Relaxed point defects in Rb6PbBr8 (R-3)

Each is one defect in a periodic cell, named by the atoms that it adds and removes. Nearby atoms may have rearranged, and its site needn't be the most stable one. Unless it was free, the lattice is the bulk crystal's, which may come from another functional.

One Br vacancy (Br31Pb4Rb24, charge -1), relaxed in r2SCAN+rVV10:
59
Lattice="0 11.502 6.6698 9.9611 -5.751 6.6698 9.9611 5.751 -6.6698" pbc="T T T"
Br 12.448 8.628 -1.755
Br 11.227 2.172 -1.705
Br 6.16 6.363 -1.691
Rb 8.083 3.395 -1.561
Rb 12.839 5.199 -1.581
Rb 8.915 8.413 -1.558
Br 14.907 2.784 -0.159
Br 9.958 11.459 -0.189
Br 4.96 2.862 -0.062
Pb 4.972 8.571 0.047
Pb 14.946 8.566 0.018
Pb 9.943 17.189 -0.014
Br 9.913 5.648 0.215
Pb 9.771 0.268 0.398
Rb 11.015 8.663 1.449
Rb 15.951 0.046 1.592
Rb 6.054 0.1 1.584
Rb 2.036 3.284 1.592
Rb 11.983 3.251 1.586
Rb 6.82 5.138 1.628
Rb 16.775 5.058 1.604
Rb 7.076 11.91 1.648
Rb 11.825 13.708 1.638
Br 2.485 -0.125 1.724
Br 3.636 6.448 1.75
Br 13.636 6.389 1.679
Br 13.764 10.765 1.722
Br 8.655 15.076 1.73
Br 18.715 2.118 1.761
Br 7.457 8.505 1.769
Br 12.542 -0.06 1.887
Br 11.33 8.833 4.645
Br 11.251 -3.694 4.916
Rb 8.94 2.609 4.931
Br 6.155 0.607 4.959
Br 12.442 2.832 4.979
Br 6.313 4.926 4.968
Br 16.293 4.906 4.971
Br 1.171 9.237 4.973
Br 17.381 11.486 4.989
Br 7.341 11.616 4.978
Rb 12.85 -0.559 5.144
Rb 13.141 6.159 5.095
Rb 3.149 6.299 5.115
Rb 17.802 8.093 5.11
Rb 3.922 11.348 5.086
Rb 8.063 -2.37 5.169
Rb 8.082 8.327 5.208
Rb 13.585 11.223 5.193
Br 9.916 5.611 6.525
Br 4.974 8.588 6.819
Br 9.93 -0.059 6.878
Br 14.938 8.524 6.906
Rb 11.663 8.16 8.071
Rb 10.963 2.945 8.279
Rb 7.038 6.176 8.276
Br 7.452 2.717 8.403
Br 13.732 5.005 8.402
Br 8.494 9.287 8.578

One Rb vacancy (Br32Pb4Rb23, charge -1), relaxed in r2SCAN+rVV10:
59
Lattice="0 11.502 6.6698 9.9611 -5.751 6.6698 9.9611 5.751 -6.6698" pbc="T T T"
Br 11.241 2.155 -1.769
Br 6.152 6.413 -1.706
Br 12.422 8.714 -1.703
Rb 8.101 3.485 -1.603
Rb 12.848 5.279 -1.592
Rb 8.913 8.514 -1.547
Br 9.96 11.506 -0.154
Br 14.81 2.828 -0.145
Br 5.009 2.864 -0.135
Pb 14.944 8.649 0.03
Br 9.953 5.761 0.195
Rb 16.928 4.986 1.239
Rb 6.042 0.062 1.645
Rb 15.977 0.154 1.583
Rb 2.095 3.332 1.596
Rb 12.003 3.353 1.613
Rb 6.853 5.137 1.617
Rb 11.035 8.765 1.585
Rb 7.065 11.989 1.569
Rb 11.801 13.825 1.564
Br 2.501 -0.068 1.71
Br 12.433 -0.083 1.73
Br 8.762 2.187 1.717
Br 3.738 6.533 1.741
Br 13.679 6.487 1.715
Br 7.493 8.567 1.72
Br 13.738 10.898 1.747
Br 8.627 15.128 1.701
Br 18.793 2.107 1.846
Br 16.256 4.975 4.843
Br 6.073 0.806 4.93
Br 11.154 9.292 4.929
Br 7.454 11.574 4.926
Br 11.301 -3.63 4.956
Br 12.454 2.946 4.96
Br 6.311 5.018 4.977
Br 1.18 9.303 4.954
Br 17.382 11.517 5
Rb 12.822 -0.494 5.093
Rb 8.925 2.67 5.11
Rb 3.121 6.356 5.084
Rb 13.102 6.354 5.074
Rb 7.884 8.147 5.078
Rb 17.826 8.124 5.052
Rb 3.941 11.375 5.109
Rb 13.881 11.389 5.096
Br 9.961 5.74 6.485
Pb 9.907 -5.663 6.611
Pb 14.962 2.889 6.647
Pb 9.95 11.485 6.659
Br 4.986 8.618 6.814
Br 14.922 8.622 6.855
Br 10.088 0.063 6.987
Rb 11.027 3.052 8.293
Rb 7.089 6.289 8.348
Rb 11.797 8.017 8.276
Br 8.69 9.397 8.308
Br 7.469 2.799 8.373
Br 13.784 5.086 8.395

One Pb vacancy (Br32Pb3Rb24, charge -2), relaxed in r2SCAN+rVV10:
59
Lattice="0 11.502 6.6698 9.9611 -5.751 6.6698 9.9611 5.751 -6.6698" pbc="T T T"
Br 11.246 2.129 -1.72
Br 6.182 6.449 -1.72
Br 12.456 8.675 -1.721
Rb 8.084 3.469 -1.556
Rb 12.876 5.267 -1.557
Rb 8.922 8.517 -1.557
Br 5.03 2.867 -0.112
Br 14.925 2.924 -0.114
Br 9.928 11.465 -0.116
Br 9.961 5.751 0.242
Rb 16.245 0.138 1.455
Rb 1.956 3.115 1.454
Rb 11.681 14.001 1.454
Rb 6.045 0.079 1.608
Rb 12.062 3.341 1.579
Rb 6.824 5.138 1.58
Rb 16.831 5.196 1.608
Rb 10.999 8.777 1.578
Rb 7.007 11.981 1.607
Br 12.477 -0.044 1.675
Br 8.802 2.195 1.746
Br 3.684 6.47 1.676
Br 13.62 6.525 1.745
Br 7.462 8.535 1.745
Br 13.722 10.83 1.675
Br 2.712 -0.101 1.879
Br 18.653 2.4 1.879
Br 8.518 14.956 1.88
Br 11.405 -3.452 4.784
Br 1.271 9.105 4.784
Br 17.21 11.604 4.785
Br 12.462 2.968 4.92
Br 6.302 4.977 4.919
Br 11.121 9.307 4.919
Br 6.2 0.673 4.99
Br 16.239 5.033 4.989
Br 7.444 11.548 4.989
Rb 12.916 -0.476 5.057
Rb 8.924 2.727 5.086
Rb 3.091 6.306 5.056
Rb 13.099 6.365 5.085
Rb 7.861 8.162 5.086
Rb 13.877 11.425 5.055
Rb 8.242 -2.498 5.21
Rb 17.967 8.389 5.21
Rb 3.679 11.367 5.209
Br 9.961 5.751 6.422
Pb 4.981 2.876 6.667
Pb 14.942 2.876 6.667
Pb 9.961 11.502 6.667
Br 9.995 0.039 6.78
Br 4.997 8.579 6.778
Br 14.892 8.637 6.776
Rb 11.001 2.986 8.222
Rb 7.046 6.235 8.221
Rb 11.838 8.035 8.22
Br 7.467 2.827 8.385
Br 13.742 5.054 8.385
Br 8.676 9.374 8.385

One interstitial Br atom (Br33Pb4Rb24, charge +1), relaxed in r2SCAN+rVV10:
61
Lattice="0 11.502 6.6698 9.9611 -5.751 6.6698 9.9611 5.751 -6.6698" pbc="T T T"
Br 11.293 2.197 -1.772
Rb 7.679 3.27 -1.809
Rb 13.274 5.271 -1.781
Rb 8.924 8.708 -1.763
Br 6.196 6.402 -1.678
Br 12.418 8.656 -1.68
Br 10.319 4.718 -0.538
Br 4.817 2.772 -0.195
Br 15.022 2.86 -0.199
Br 9.953 11.566 -0.211
Pb 9.949 0.022 0.05
Pb 4.977 8.604 0.013
Br 9.258 6.485 0.763
Rb 7.058 11.984 1.543
Rb 11.843 13.833 1.542
Rb 6.038 0.106 1.562
Rb 16.007 0.116 1.598
Rb 1.999 3.349 1.606
Rb 16.785 5.196 1.564
Br 13.484 6.474 1.641
Br 12.464 -0.118 1.715
Br 2.502 -0.049 1.678
Br 8.768 2.244 1.725
Br 18.696 2.211 1.666
Rb 12.316 3.215 1.738
Rb 6.478 4.879 1.722
Br 3.599 6.527 1.724
Rb 11.138 9.089 1.682
Br 13.874 10.913 1.732
Br 8.659 15.107 1.686
Br 7.553 8.569 1.846
Br 11.255 -3.65 4.932
Br 6.33 0.782 4.925
Br 16.192 5.005 4.936
Br 7.475 11.452 4.925
Br 6.304 5.013 5.044
Br 1.167 9.296 4.951
Br 11.164 9.363 5.022
Br 17.432 11.585 4.959
Rb 8.154 -2.244 5.073
Rb 12.815 -0.495 5.086
Rb 9.006 2.806 5.092
Br 12.507 2.943 5.069
Rb 3.139 6.367 5.094
Rb 13.078 6.402 5.06
Rb 17.809 8.184 5.069
Rb 3.916 11.287 5.059
Rb 13.949 11.375 5.102
Rb 7.931 8.098 5.165
Br 10.018 5.759 6.501
Pb 4.999 2.891 6.698
Br 9.958 0.033 6.868
Br 5.021 8.619 6.87
Br 14.943 8.626 6.868
Rb 10.969 3.029 8.296
Rb 7.151 6.253 8.295
Rb 11.857 7.992 8.278
Br 7.461 2.823 8.398
Br 13.792 5.035 8.375
Br 8.714 9.431 8.385
Pb 9.958 5.756 13.311

One interstitial Br atom (Br33Pb4Rb24, charge -1), relaxed in r2SCAN+rVV10:
61
Lattice="0 11.502 6.6698 9.9611 -5.751 6.6698 9.9611 5.751 -6.6698" pbc="T T T"
Br 11.184 2.166 -1.748
Br 6.224 6.45 -1.677
Br 12.438 8.701 -1.682
Rb 7.882 3.407 -1.591
Rb 12.83 5.27 -1.589
Rb 8.917 8.49 -1.571
Br 14.941 2.858 -0.18
Br 9.956 11.5 -0.18
Pb 4.984 8.612 -0.006
Pb 9.962 17.244 0
Br 9.953 5.74 0.177
Br 4.983 2.862 0.43
Rb 15.924 -0.108 1.582
Rb 12.041 3.336 1.566
Rb 16.789 5.113 1.584
Rb 10.987 8.776 1.589
Rb 6.906 12.126 1.585
Rb 11.825 13.777 1.566
Br 2.483 -0.085 1.743
Rb 6.07 0.007 1.665
Br 12.457 -0.018 1.672
Br 18.651 2.135 1.743
Br 8.791 2.18 1.745
Rb 1.963 3.356 1.662
Rb 6.915 5.235 1.658
Br 3.678 6.505 1.742
Br 13.622 6.491 1.679
Br 7.476 8.644 1.745
Br 13.762 10.834 1.68
Br 8.71 15.088 1.673
Br 4.986 14.36 3.333
Br 12.454 2.834 4.92
Br 16.254 4.974 4.922
Br 1.275 9.35 4.921
Br 11.139 9.307 4.924
Br 17.444 11.571 4.923
Br 11.218 -3.609 4.993
Br 6.166 0.66 4.987
Br 6.309 5 4.987
Rb 13.012 6.245 5.002
Rb 17.964 8.129 5.003
Br 7.473 11.502 4.994
Rb 13.858 11.479 5.006
Rb 8.104 -2.29 5.101
Rb 13.029 -0.648 5.081
Rb 8.945 2.713 5.082
Rb 3.14 6.376 5.077
Rb 7.897 8.146 5.101
Rb 4.002 11.583 5.08
Br 14.944 8.617 6.233
Br 9.977 5.743 6.495
Pb 4.983 2.871 6.669
Pb 9.966 11.493 6.669
Br 9.97 -0.016 6.843
Br 4.99 8.63 6.845
Rb 11.013 2.987 8.236
Br 13.712 5.028 8.339
Rb 7.1 6.219 8.258
Rb 12.048 8.075 8.255
Br 7.49 2.789 8.35
Br 8.747 9.32 8.416

One interstitial Rb atom (Br32Pb4Rb25, charge +1), loosely relaxed in r2SCAN+rVV10:
61
Lattice="0 11.502 6.6698 9.9611 -5.751 6.6698 9.9611 5.751 -6.6698" pbc="T T T"
Br 11.207 2.167 -1.716
Br 6.167 6.45 -1.721
Br 12.456 8.697 -1.742
Rb 8.068 3.479 -1.6
Rb 12.812 5.268 -1.623
Rb 8.889 8.525 -1.605
Br 4.996 2.864 -0.16
Br 14.961 2.941 -0.133
Br 10.047 11.433 -0.104
Br 9.952 5.751 0.158
Rb 6.015 0.108 1.566
Rb 16.011 0.129 1.618
Rb 12.025 3.335 1.588
Rb 2.105 3.356 1.567
Rb 6.864 5.132 1.565
Rb 16.849 5.115 1.575
Rb 10.974 8.698 1.589
Rb 7.07 11.952 1.618
Rb 11.869 13.775 1.609
Br 2.466 -0.066 1.682
Br 12.446 -0.063 1.738
Br 8.794 2.129 1.677
Br 18.761 2.165 1.709
Br 13.591 6.436 1.691
Br 3.724 6.534 1.681
Br 7.457 8.554 1.701
Br 13.753 10.84 1.715
Br 8.703 15.106 1.736
Rb 14.958 8.579 3.826
Br 6.151 0.654 4.926
Br 12.421 2.825 4.941
Br 6.303 4.96 4.923
Br 16.198 5.202 4.92
Br 11.34 9.222 4.93
Br 17.297 11.402 4.927
Br 11.271 -3.662 4.956
Rb 8.937 2.672 5.048
Br 1.31 9.317 4.951
Br 7.502 11.548 4.952
Rb 8.111 -2.343 5.065
Rb 12.88 -0.54 5.073
Rb 3.167 6.369 5.056
Rb 7.924 8.149 5.064
Rb 3.998 11.389 5.068
Rb 12.861 6.102 5.204
Rb 18.163 8.077 5.21
Rb 13.814 11.625 5.219
Pb 4.984 2.851 6.501
Br 9.868 5.689 6.559
Pb 14.943 2.871 6.658
Pb 0.016 11.482 6.667
Pb 9.97 11.478 6.669
Br 9.967 -0.04 6.832
Br 5.01 8.614 6.836
Br 14.946 8.617 7.057
Rb 11.009 2.953 8.274
Rb 7.042 6.242 8.264
Rb 11.802 8.007 8.29
Br 7.53 2.761 8.371
Br 13.737 5.035 8.396
Br 8.663 9.369 8.373

One interstitial Pb atom (Br32Pb5Rb24, charge +4), relaxed in r2SCAN+rVV10:
61
Lattice="0 11.502 6.6698 9.9611 -5.751 6.6698 9.9611 5.751 -6.6698" pbc="T T T"
Br 11.307 2.088 -1.748
Br 6.084 6.49 -1.651
Rb 8.354 3.688 -1.573
Rb 12.851 5.18 -1.614
Rb 8.93 8.418 -1.603
Br 12.779 8.673 -1.59
Br 4.944 2.91 -0.437
Br 10.19 11.352 -0.44
Br 14.98 2.969 -0.209
Pb 9.942 0.055 -0.038
Pb 5.016 8.604 0.017
Br 10.1 5.809 0.277
Rb 7.485 11.705 1.289
Rb 2.064 3.38 1.545
Br 12.304 -0.079 1.635
Rb 5.928 0.201 1.623
Rb 15.958 0.34 1.625
Br 8.716 2.217 1.631
Rb 12.073 3.342 1.593
Rb 6.866 5.111 1.589
Br 13.828 6.707 1.595
Br 13.943 10.584 1.572
Rb 11.711 13.739 1.556
Br 18.805 2.161 1.72
Rb 16.894 5.035 1.662
Br 3.71 6.464 1.653
Br 7.492 8.433 1.746
Rb 10.967 8.757 1.652
Br 8.476 15.054 1.73
Br 2.409 -0.051 1.807
Pb 5.087 13.577 3.342
Br 7.102 11.86 4.612
Br 11.41 -3.725 4.904
Br 16.212 5.006 4.948
Br 1.001 9.194 4.927
Rb 12.677 -0.343 5.035
Rb 9.077 2.725 4.953
Br 12.531 3.053 4.961
Rb 3.199 6.45 4.964
Rb 17.735 8.133 5.035
Br 11.164 9.354 4.953
Br 17.378 11.533 5.022
Rb 8.191 -2.313 5.092
Br 6.107 0.876 5.109
Br 6.235 4.776 5.101
Rb 13.075 6.426 5.118
Rb 7.845 8.254 5.12
Rb 13.926 11.428 5.083
Rb 3.715 10.952 5.425
Br 9.894 5.718 6.404
Pb 5.036 2.861 6.667
Pb 19.857 11.45 6.686
Br 9.907 0.07 6.885
Br 4.983 8.449 7.069
Br 14.904 8.666 7.125
Br 7.295 2.789 8.217
Rb 11.086 3.056 8.233
Rb 11.498 8.028 8.2
Rb 7.205 6.276 8.381
Br 8.524 9.525 8.378
Br 13.915 5.439 8.744

One interstitial Pb atom (Br32Pb5Rb24, charge +2), relaxed in r2SCAN+rVV10:
61
Lattice="0 11.502 6.6698 9.9611 -5.751 6.6698 9.9611 5.751 -6.6698" pbc="T T T"
Br 11.235 2.156 -1.734
Br 6.074 6.419 -1.746
Rb 8.847 8.423 -1.672
Br 12.317 8.716 -1.733
Rb 7.981 3.451 -1.627
Rb 12.795 5.282 -1.595
Br 9.662 11.545 -0.41
Br 4.898 2.922 -0.179
Br 14.897 2.862 -0.176
Pb 19.855 0.012 -0.014
Pb 14.83 8.653 -0.044
Pb 9.885 -0.008 0.14
Br 9.835 5.667 0.132
Pb 6.657 11.945 0.962
Rb 16.785 5.165 1.54
Rb 11.012 8.444 1.47
Rb 11.942 14.062 1.47
Rb 15.975 0.082 1.554
Rb 5.922 0.175 1.608
Rb 12.025 3.299 1.573
Rb 1.998 3.418 1.592
Rb 6.777 5.135 1.603
Br 12.462 -0.166 1.666
Br 2.414 0.065 1.71
Br 8.734 2.168 1.721
Br 18.669 2.178 1.671
Br 13.634 6.428 1.701
Br 3.637 6.55 1.706
Br 7.504 8.911 1.673
Br 13.397 10.913 1.709
Br 8.509 14.727 1.655
Rb 9.87 11.534 2.828
Rb 17.886 8.34 4.821
Br 6.167 5.013 4.937
Br 11.096 9.266 4.926
Br 1.207 9.374 4.882
Br 7.381 11.574 4.943
Br 17.363 11.633 4.933
Br 11.131 -3.694 4.988
Rb 12.748 -0.53 5.033
Br 6.049 0.767 4.961
Br 12.427 2.918 4.961
Br 16.134 5.137 4.984
Rb 12.887 6.324 4.988
Rb 7.805 8.124 5.05
Rb 8.006 -2.218 5.062
Rb 8.841 2.769 5.057
Rb 3.022 6.374 5.06
Rb 3.921 11.447 5.07
Rb 13.87 11.393 5.055
Br 9.873 5.75 6.5
Pb 14.831 2.735 6.608
Br 14.971 8.47 6.737
Br 9.913 0.039 6.815
Br 4.968 8.681 6.761
Rb 10.941 3.032 8.219
Rb 6.902 6.245 8.236
Br 7.383 2.848 8.257
Br 13.889 5.171 8.326
Rb 11.707 7.967 8.283
Br 8.583 9.39 8.381

One interstitial Pb atom (Br32Pb5Rb24, charge +1, atomic moments summing to 0.4 μB), loosely relaxed in r2SCAN+rVV10:
61
Lattice="0 11.502 6.6698 9.9611 -5.751 6.6698 9.9611 5.751 -6.6698" pbc="T T T"
Br 11.105 2.089 -1.907
Br 12.539 8.62 -1.812
Rb 12.827 5.219 -1.655
Br 6.111 6.51 -1.718
Rb 8.905 8.498 -1.675
Rb 7.945 3.523 -1.571
Br 10.159 11.437 -0.559
Br 14.85 2.851 -0.226
Br 4.884 2.932 -0.121
Pb 9.86 0.011 0.046
Br 9.921 5.685 0.068
Rb 11.108 8.548 1.362
Rb 11.915 13.885 1.385
Rb 16.798 5.108 1.534
Br 12.361 -0.094 1.643
Rb 5.909 0.199 1.629
Rb 15.882 0.157 1.584
Rb 12.002 3.335 1.574
Rb 1.993 3.395 1.579
Rb 6.814 5.216 1.58
Br 13.663 6.411 1.638
Br 13.657 10.831 1.647
Br 2.385 -0.031 1.693
Br 18.659 2.148 1.67
Br 8.73 2.206 1.684
Br 3.672 6.566 1.653
Br 7.584 8.662 1.679
Br 8.478 14.895 1.73
Pb 5.941 12.91 2.08
Rb 9.396 11.495 2.568
Br 16.164 4.987 4.847
Br 11.024 9.355 4.769
Br 6.342 4.948 4.933
Rb 12.95 6.326 4.948
Br 1.136 9.325 4.9
Br 11.106 -3.71 4.979
Br 6.158 0.658 4.953
Br 12.471 2.941 4.958
Rb 3.267 6.349 4.967
Rb 13.799 11.466 4.96
Br 17.325 11.475 4.964
Br 7.245 11.602 5.04
Rb 7.991 -2.315 5.051
Rb 12.817 -0.476 5.052
Rb 8.934 2.704 5.061
Rb 17.824 7.983 5.106
Rb 7.828 8.114 5.051
Rb 3.817 11.418 5.14
Br 9.929 5.743 6.479
Pb 5.01 2.839 6.637
Pb 14.999 2.959 6.643
Br 14.748 8.685 6.599
Pb 19.813 11.471 6.621
Br 9.919 -0.039 6.781
Br 5.012 8.663 6.803
Rb 10.951 2.961 8.229
Rb 7.027 6.174 8.258
Rb 11.649 8.033 8.27
Br 7.462 2.763 8.4
Br 13.652 5.193 8.388
Br 8.555 9.412 8.36

Br in place of one Rb atom (Br33Pb4Rb23, charge +2), relaxed in r2SCAN+rVV10:
60
Lattice="0 11.502 6.6698 9.9611 -5.751 6.6698 9.9611 5.751 -6.6698" pbc="T T T"
Br 11.498 2.171 -1.656
Rb 12.728 5.403 -1.669
Br 6.157 6.428 -1.725
Rb 8.186 3.513 -1.591
Br 12.502 8.805 -1.644
Rb 8.881 8.49 -1.457
Br 15.168 2.815 -1.125
Br 5.006 2.821 -0.175
Br 9.994 11.508 -0.175
Pb 10.01 0.012 0.003
Br 9.961 5.777 0.268
Br 2.434 -0.11 1.616
Br 12.584 0.013 1.608
Rb 16.027 0.099 1.578
Rb 2.121 3.281 1.573
Rb 12.026 3.396 1.613
Rb 6.746 5.138 1.599
Br 3.387 6.439 1.627
Rb 10.947 8.773 1.642
Rb 7.082 11.938 1.62
Rb 11.857 13.733 1.638
Rb 6.085 0.071 1.693
Br 8.796 2.203 1.676
Rb 16.862 5.154 1.697
Br 13.706 6.572 1.656
Br 13.83 10.785 1.666
Br 8.756 15.19 1.664
Br 7.38 8.524 1.768
Br 18.858 2.041 1.906
Rb 12.93 -0.571 4.942
Br 11.27 -3.788 5.003
Rb 8.916 2.779 5.013
Br 12.366 2.878 4.974
Br 6.233 5.005 5.043
Br 16.199 4.952 4.998
Rb 3.113 6.469 5.025
Br 11.147 9.301 4.961
Br 1.123 9.409 5.039
Rb 13.943 11.134 5.02
Br 7.576 11.618 4.966
Br 6.022 0.901 5.059
Rb 13.048 6.327 5.097
Rb 17.831 8.068 5.103
Rb 7.87 8.199 5.109
Rb 4.045 11.34 5.074
Br 17.512 11.432 5.064
Br 7.607 -2.013 5.534
Br 9.682 -0.521 6.074
Br 9.914 5.791 6.476
Pb 9.941 -5.689 6.661
Pb 14.871 2.834 6.692
Pb 4.97 2.957 6.658
Br 4.985 8.621 6.9
Br 14.982 8.567 6.907
Br 7.436 2.833 8.338
Rb 10.959 3.192 8.306
Rb 11.843 8.04 8.284
Br 13.75 5.06 8.395
Rb 7.156 6.414 8.425
Br 8.792 9.503 8.353

Br in place of one Rb atom (Br33Pb4Rb23, charge +4, atomic moments summing to 1.5 μB), relaxed in r2SCAN+rVV10:
60
Lattice="0 11.502 6.6698 9.9611 -5.751 6.6698 9.9611 5.751 -6.6698" pbc="T T T"
Pb 9.965 5.798 -6.614
Br 15.216 2.958 -2.374
Rb 12.63 5.365 -1.662
Br 6.142 6.377 -1.658
Br 11.455 2.067 -1.6
Rb 8.156 3.514 -1.555
Rb 8.833 8.455 -1.45
Br 12.623 8.814 -1.492
Br 10.031 11.489 -0.213
Br 5.035 2.752 -0.123
Pb 10.06 0.014 -0.018
Pb 14.915 8.722 0.069
Br 9.96 5.754 0.356
Br 12.516 0 1.583
Br 8.842 2.07 1.642
Rb 2.159 3.267 1.605
Rb 16.964 5.046 1.626
Rb 6.696 5.123 1.613
Br 3.372 6.434 1.607
Br 13.88 10.684 1.637
Rb 7.112 11.899 1.6
Rb 11.914 13.728 1.637
Br 2.445 -0.115 1.659
Rb 16.058 -0.046 1.737
Rb 12.001 3.402 1.7
Br 13.756 6.747 1.671
Rb 10.836 8.795 1.71
Br 8.835 15.175 1.719
Rb 6.036 -0.036 1.791
Br 18.844 2.063 1.845
Br 7.355 8.492 1.788
Br 16.193 4.942 4.919
Rb 12.905 -0.6 4.983
Rb 8.945 2.85 4.978
Br 12.337 2.868 5.004
Rb 3.069 6.551 4.959
Br 11.187 9.381 5.03
Br 7.739 11.593 4.986
Br 11.21 -3.787 5.076
Br 7.529 -1.821 5.051
Rb 17.816 8.087 5.149
Rb 7.884 8.167 5.097
Br 1.095 9.444 5.056
Rb 14.05 11.162 5.075
Rb 4.049 11.344 5.079
Br 6.133 4.899 5.163
Rb 13.061 6.313 5.173
Br 17.509 11.528 5.222
Br 5.97 0.983 5.274
Br 9.55 -0.478 5.941
Br 9.865 5.811 6.533
Pb 14.87 2.838 6.683
Br 5.014 8.583 6.823
Br 14.985 8.555 6.965
Br 7.261 2.905 8.328
Rb 10.97 3.21 8.323
Br 8.897 9.576 8.293
Br 13.775 5.035 8.423
Rb 11.89 7.97 8.372
Rb 7.168 6.562 8.589

Br in place of one Rb atom (Br33Pb4Rb23, charge -2), relaxed in r2SCAN+rVV10:
60
Lattice="0 11.502 6.6698 9.9611 -5.751 6.6698 9.9611 5.751 -6.6698" pbc="T T T"
Br 11.241 2.132 -1.795
Br 6.23 6.445 -1.796
Rb 8.103 3.488 -1.675
Br 12.394 8.623 -1.749
Rb 12.847 5.257 -1.647
Rb 8.937 8.707 -1.631
Br 4.985 2.832 -0.219
Br 14.862 2.825 -0.239
Br 9.938 5.747 0.136
Br 9.918 11.473 0.338
Rb 17.136 5.014 1.104
Rb 15.958 0.112 1.488
Rb 12.033 3.323 1.52
Rb 1.862 3.467 1.464
Rb 6.823 5.12 1.521
Br 12.424 -0.116 1.612
Rb 6.002 0.046 1.562
Br 8.742 2.182 1.587
Br 3.711 6.423 1.605
Rb 11.041 8.636 1.582
Rb 6.907 11.974 1.576
Rb 11.835 13.869 1.557
Br 8.6 15.094 1.649
Br 2.471 -0.013 1.658
Br 13.721 6.431 1.668
Br 7.444 8.526 1.691
Br 13.719 10.859 1.705
Br 18.72 1.999 1.769
Br 6.037 0.83 4.813
Br 12.479 2.928 4.848
Br 11.29 -3.687 4.872
Rb 12.991 -0.56 4.91
Rb 8.84 2.822 4.908
Br 16.155 4.973 4.9
Br 6.175 5.061 4.874
Br 11.127 9.245 4.9
Br 1.185 9.299 4.887
Br 17.354 11.356 4.908
Br 7.415 11.55 4.895
Rb 2.84 6.261 4.99
Rb 13.056 6.317 5.025
Rb 17.945 7.93 4.958
Rb 7.83 8.118 5.035
Rb 13.875 11.35 5.034
Rb 3.902 11.333 5.051
Br 10.019 -0.023 6.048
Br 9.927 5.691 6.429
Pb 4.941 2.882 6.612
Pb 14.925 2.854 6.598
Pb 9.921 11.452 6.596
Br 4.931 8.566 6.744
Br 14.877 8.581 6.805
Rb 10.908 2.705 8.149
Br 7.44 2.804 8.227
Rb 11.74 7.958 8.216
Br 8.644 9.37 8.24
Rb 7.055 6.243 8.284
Br 13.641 4.976 8.352
Br 9.888 -0.061 9.887
Pb 9.876 5.786 13.204

Br in place of one Rb atom (Br33Pb4Rb23, charge +3, atomic moments summing to 0.8 μB), loosely relaxed in r2SCAN+rVV10:
60
Lattice="0 11.502 6.6698 9.9611 -5.751 6.6698 9.9611 5.751 -6.6698" pbc="T T T"
Pb 9.957 5.78 -6.647
Br 6.147 6.42 -1.741
Br 11.409 2.06 -1.588
Rb 8.151 3.552 -1.597
Rb 12.705 5.422 -1.63
Br 12.471 8.811 -1.627
Rb 8.889 8.486 -1.472
Br 15.116 2.779 -1.342
Br 5.023 2.786 -0.189
Br 9.991 11.523 -0.164
Pb 10.031 0.018 0.012
Br 9.936 5.75 0.297
Br 2.395 -0.124 1.629
Br 12.499 -0.001 1.579
Rb 16.005 0.109 1.586
Br 8.878 2.123 1.617
Rb 2.157 3.29 1.606
Rb 6.706 5.15 1.599
Rb 16.871 5.197 1.61
Br 3.388 6.457 1.616
Rb 7.102 11.91 1.614
Rb 6.065 0.062 1.731
Rb 12.08 3.448 1.655
Br 13.708 6.588 1.677
Rb 10.95 8.78 1.651
Br 13.812 10.823 1.686
Rb 11.886 13.705 1.665
Br 8.781 15.214 1.664
Br 18.879 2 1.834
Br 7.384 8.521 1.755
Br 16.201 4.925 4.939
Rb 12.923 -0.57 4.972
Br 5.972 0.97 5.023
Rb 8.892 2.821 5.016
Br 12.342 2.869 4.993
Br 6.226 5.034 5.032
Rb 3.12 6.476 5.031
Br 11.109 9.381 5.041
Rb 13.998 11.074 5.015
Br 7.693 11.616 5.013
Br 11.228 -3.83 5.061
Rb 13.073 6.315 5.113
Rb 17.817 8.028 5.077
Rb 7.845 8.158 5.091
Br 1.114 9.425 5.084
Rb 4.059 11.323 5.079
Br 17.576 11.432 5.124
Br 7.552 -2.006 5.392
Br 9.624 -0.553 5.927
Br 9.931 5.84 6.501
Pb 14.88 2.837 6.672
Pb 4.956 2.994 6.668
Br 5.016 8.652 6.918
Br 14.995 8.562 6.962
Br 7.455 2.864 8.333
Rb 10.964 3.21 8.315
Rb 11.883 7.984 8.343
Br 13.781 5.05 8.414
Br 8.869 9.589 8.358
Rb 7.143 6.418 8.457

Br in place of one Rb atom (Br33Pb4Rb23, charge +1, atomic moments summing to 0.8 μB), loosely relaxed in r2SCAN+rVV10:
60
Lattice="0 11.502 6.6698 9.9611 -5.751 6.6698 9.9611 5.751 -6.6698" pbc="T T T"
Br 11.523 2.209 -1.655
Rb 12.745 5.439 -1.652
Br 6.159 6.419 -1.721
Br 12.434 8.811 -1.682
Rb 8.2 3.493 -1.574
Rb 8.89 8.501 -1.456
Br 15.18 2.818 -1.177
Br 5.016 2.826 -0.174
Br 9.976 11.516 -0.146
Pb 10.007 0.007 0.003
Br 9.939 5.779 0.266
Br 2.462 -0.098 1.631
Br 12.613 0.014 1.631
Rb 16.047 0.092 1.572
Rb 2.115 3.275 1.568
Rb 12.006 3.393 1.617
Rb 6.748 5.132 1.614
Br 3.404 6.444 1.634
Rb 10.99 8.771 1.627
Rb 7.082 11.939 1.622
Rb 11.864 13.763 1.644
Rb 6.095 0.058 1.682
Br 8.786 2.211 1.699
Rb 16.837 5.186 1.663
Br 13.673 6.488 1.686
Br 13.77 10.882 1.721
Br 8.74 15.165 1.69
Br 7.379 8.527 1.758
Br 18.844 2.058 1.921
Br 7.556 11.603 4.948
Br 11.294 -3.784 4.976
Rb 12.926 -0.583 4.953
Br 5.986 0.948 4.954
Rb 8.873 2.777 5.037
Br 12.354 2.867 4.99
Br 16.198 4.943 4.986
Br 6.253 5.063 5.01
Br 11.155 9.279 4.95
Br 1.153 9.38 5.035
Rb 13.934 11.141 5.037
Rb 13.043 6.317 5.086
Rb 3.117 6.439 5.057
Rb 17.847 8.061 5.103
Rb 7.884 8.187 5.108
Rb 4.045 11.341 5.077
Br 17.499 11.41 5.055
Br 7.607 -2.015 5.525
Br 9.7 -0.518 6.094
Br 9.926 5.786 6.496
Pb 9.945 -5.689 6.659
Pb 14.877 2.829 6.685
Pb 4.955 2.983 6.675
Br 4.995 8.634 6.867
Br 14.98 8.551 6.9
Rb 10.966 3.18 8.311
Rb 11.839 8.047 8.274
Br 8.783 9.472 8.345
Br 7.515 2.812 8.372
Br 13.759 5.056 8.394
Rb 7.121 6.389 8.417
